Relaxed structures: Fm-3m Au(111) on P2/c ZnWO4(010)

10 cells of Au(111) on 3 of ZnWO4(010), with [1-21] along [001]; the film is strained by −2.4% and −3.9% in the plane and +4.2% along its normal. The learned potential PET-MAD placed the film on the substrate, for up to three pairs of terminations. DFT then relaxed up to 6 Å on each side of the interface, with the rest of the substrate held and the rest of the film rigid, and the same atoms of each slab alone.

The interface (Au50O96W24Zn24), relaxed in r2SCAN+rVV10:
194
Lattice="0.0412 4.9081 0 -13.983 0 0 0 0 48" pbc="T T F"
O -10.501 2.785 6.97
O -5.84 2.785 6.97
O -1.179 2.785 6.97
O -12.753 4.588 6.971
O -8.092 4.588 6.971
O -3.431 4.588 6.971
Zn -9.318 1.235 7.506
Zn -4.657 1.235 7.506
Zn 0.004 1.235 7.506
W -11.628 3.686 8.016
W -6.967 3.686 8.016
W -2.306 3.686 8.016
O -10.622 0.275 8.543
O -5.961 0.275 8.543
O -1.3 0.275 8.543
O -12.67 2.187 8.543
O -8.009 2.187 8.543
O -3.348 2.187 8.543
O -10.617 2.75 9.722
O -5.956 2.75 9.722
O -1.295 2.75 9.722
O -12.632 4.616 9.72
O -7.971 4.616 9.72
O -3.31 4.616 9.72
W -11.643 1.228 10.191
W -6.982 1.228 10.191
W -2.321 1.228 10.191
Zn -9.292 3.682 10.936
Zn -4.631 3.682 10.936
Zn 0.03 3.682 10.936
O -10.453 0.475 11.289
O -5.792 0.475 11.289
O -1.131 0.475 11.289
O -12.837 1.979 11.288
O -8.176 1.979 11.288
O -3.515 1.979 11.288
O -10.431 2.93 12.665
O -5.77 2.93 12.665
O -1.109 2.93 12.665
O -12.812 4.432 12.665
O -8.151 4.432 12.665
O -3.49 4.432 12.665
Zn -9.312 1.227 12.984
Zn -4.651 1.227 12.984
Zn 0.01 1.227 12.984
W -11.622 3.681 13.776
W -6.961 3.681 13.776
W -2.3 3.681 13.776
O -10.636 0.316 14.216
O -5.975 0.316 14.216
O -1.314 0.316 14.216
O -12.649 2.138 14.216
O -7.988 2.138 14.216
O -3.327 2.138 14.216
O -10.615 2.77 15.415
O -5.954 2.77 15.415
O -1.293 2.77 15.415
O -12.628 4.592 15.415
O -7.967 4.592 15.415
O -3.306 4.592 15.415
W -11.642 1.227 15.855
W -6.981 1.227 15.855
W -2.32 1.227 15.855
Zn -9.291 3.681 16.647
Zn -4.63 3.681 16.647
Zn 0.031 3.681 16.647
O -10.452 0.476 16.966
O -5.791 0.476 16.966
O -1.13 0.476 16.966
O -12.833 1.978 16.966
O -8.171 1.978 16.966
O -3.511 1.978 16.966
O -10.431 2.93 18.354
O -5.77 2.93 18.354
O -1.109 2.93 18.354
O -12.812 4.432 18.354
O -8.151 4.432 18.354
O -3.49 4.432 18.354
Zn -9.312 1.227 18.673
Zn -4.651 1.227 18.673
Zn 0.01 1.227 18.673
W -11.622 3.681 19.465
W -6.961 3.681 19.465
W -2.3 3.681 19.465
O -10.636 0.316 19.905
O -5.975 0.316 19.905
O -1.314 0.316 19.905
O -12.649 2.138 19.905
O -7.988 2.138 19.905
O -3.327 2.138 19.905
O -10.615 2.77 21.104
O -5.954 2.77 21.104
O -1.293 2.77 21.104
O -12.628 4.592 21.104
O -7.967 4.592 21.104
O -3.306 4.592 21.104
W -11.642 1.227 21.544
W -6.981 1.227 21.544
W -2.32 1.227 21.544
Zn -9.291 3.681 22.336
Zn -4.63 3.681 22.336
Zn 0.031 3.681 22.336
O -10.452 0.476 22.655
O -5.791 0.476 22.655
O -1.13 0.476 22.655
O -12.833 1.978 22.655
O -8.171 1.978 22.655
O -3.511 1.978 22.655
O -10.432 2.926 24.038
O -5.763 2.936 24.047
O -12.815 4.424 24.044
O -8.142 4.435 24.041
O -1.113 2.928 24.057
O -3.483 4.43 24.059
Zn -9.308 1.227 24.373
Zn -4.642 1.23 24.377
Zn 0.005 1.221 24.376
W -11.626 3.668 25.145
W -6.952 3.692 25.15
W -2.299 3.677 25.168
O -10.638 0.298 25.583
O -5.976 0.325 25.592
O -1.316 0.307 25.606
O -12.64 2.127 25.587
O -3.317 2.137 25.608
O -7.977 2.154 25.587
O -10.589 2.737 26.784
O -1.264 2.749 26.818
O -5.93 2.77 26.805
O -12.641 4.588 26.799
O -7.984 4.621 26.79
O -3.324 4.6 26.822
W -11.629 1.207 27.247
W -6.983 1.243 27.252
W -2.311 1.22 27.27
Zn -9.288 3.678 27.934
Zn -13.935 3.671 27.992
Zn -4.633 3.681 28.004
O -10.482 0.362 28.323
O -5.848 0.403 28.336
O -12.768 2.048 28.327
O -8.133 2.089 28.326
O -1.171 0.374 28.352
O -3.452 2.063 28.353
Au -10.596 3.615 30.897
Au -5.001 3.62 30.853
Au -2.209 3.634 30.929
Au -13.403 3.656 30.856
Au -7.804 3.652 30.908
Au -12.02 1.173 31.001
Au -9.222 1.178 30.952
Au -6.424 1.19 30.995
Au -3.633 1.158 30.966
Au -0.827 1.204 30.961
Au -13.418 0.335 33.44
Au -10.619 0.34 33.441
Au -7.822 0.338 33.439
Au -5.023 0.334 33.441
Au -2.23 0.339 33.436
Au -11.998 2.801 33.429
Au -9.201 2.794 33.431
Au -6.4 2.797 33.427
Au -3.609 2.793 33.431
Au -0.808 2.792 33.427
Au -13.404 1.944 35.877
Au -10.607 1.944 35.877
Au -7.811 1.944 35.877
Au -5.014 1.944 35.877
Au -2.218 1.944 35.877
Au -11.985 4.398 35.877
Au -9.189 4.398 35.877
Au -6.392 4.398 35.877
Au -3.595 4.398 35.877
Au -0.799 4.398 35.877
Au -12.012 1.12 38.361
Au -9.216 1.12 38.361
Au -6.419 1.12 38.361
Au -3.623 1.12 38.361
Au -0.826 1.12 38.361
Au -13.39 3.574 38.361
Au -10.594 3.574 38.361
Au -7.797 3.574 38.361
Au -5 3.574 38.361
Au -2.204 3.574 38.361
Au -13.415 0.302 40.908
Au -10.619 0.302 40.908
Au -7.822 0.302 40.908
Au -5.026 0.302 40.908
Au -2.229 0.302 40.908
Au -11.996 2.756 40.908
Au -9.2 2.756 40.908
Au -6.403 2.756 40.908
Au -3.607 2.756 40.908
Au -0.81 2.756 40.908

The strained slab of Fm-3m Au(111) alone (Au50), relaxed in r2SCAN+rVV10:
50
Lattice="0.0412 4.9081 0 -13.983 0 0 0 0 24" pbc="T T F"
Au -12.012 1.184 7.058
Au -9.216 1.184 7.058
Au -6.419 1.184 7.059
Au -3.622 1.184 7.058
Au -0.826 1.184 7.058
Au -13.39 3.638 7.058
Au -10.593 3.638 7.058
Au -7.797 3.638 7.058
Au -5 3.638 7.059
Au -2.203 3.638 7.057
Au -13.407 0.348 9.568
Au -10.61 0.348 9.567
Au -7.813 0.348 9.568
Au -5.016 0.348 9.568
Au -2.22 0.348 9.567
Au -11.988 2.802 9.567
Au -9.191 2.802 9.567
Au -6.394 2.802 9.567
Au -3.598 2.802 9.567
Au -0.801 2.802 9.567
Au -13.391 1.968 12.007
Au -10.594 1.968 12.007
Au -7.797 1.968 12.007
Au -5.001 1.968 12.007
Au -2.204 1.968 12.007
Au -11.972 4.422 12.007
Au -9.175 4.422 12.007
Au -6.378 4.422 12.007
Au -3.582 4.422 12.007
Au -0.785 4.422 12.007
Au -11.999 1.144 14.491
Au -9.202 1.144 14.491
Au -6.406 1.144 14.491
Au -3.609 1.144 14.491
Au -0.813 1.144 14.491
Au -13.377 3.598 14.491
Au -10.58 3.598 14.491
Au -7.784 3.598 14.491
Au -4.987 3.598 14.491
Au -2.19 3.598 14.491
Au -13.402 0.326 17.038
Au -10.605 0.326 17.038
Au -7.809 0.326 17.038
Au -5.012 0.326 17.038
Au -2.216 0.326 17.038
Au -11.983 2.78 17.038
Au -9.186 2.78 17.038
Au -6.39 2.78 17.038
Au -3.593 2.78 17.038
Au -0.797 2.78 17.038
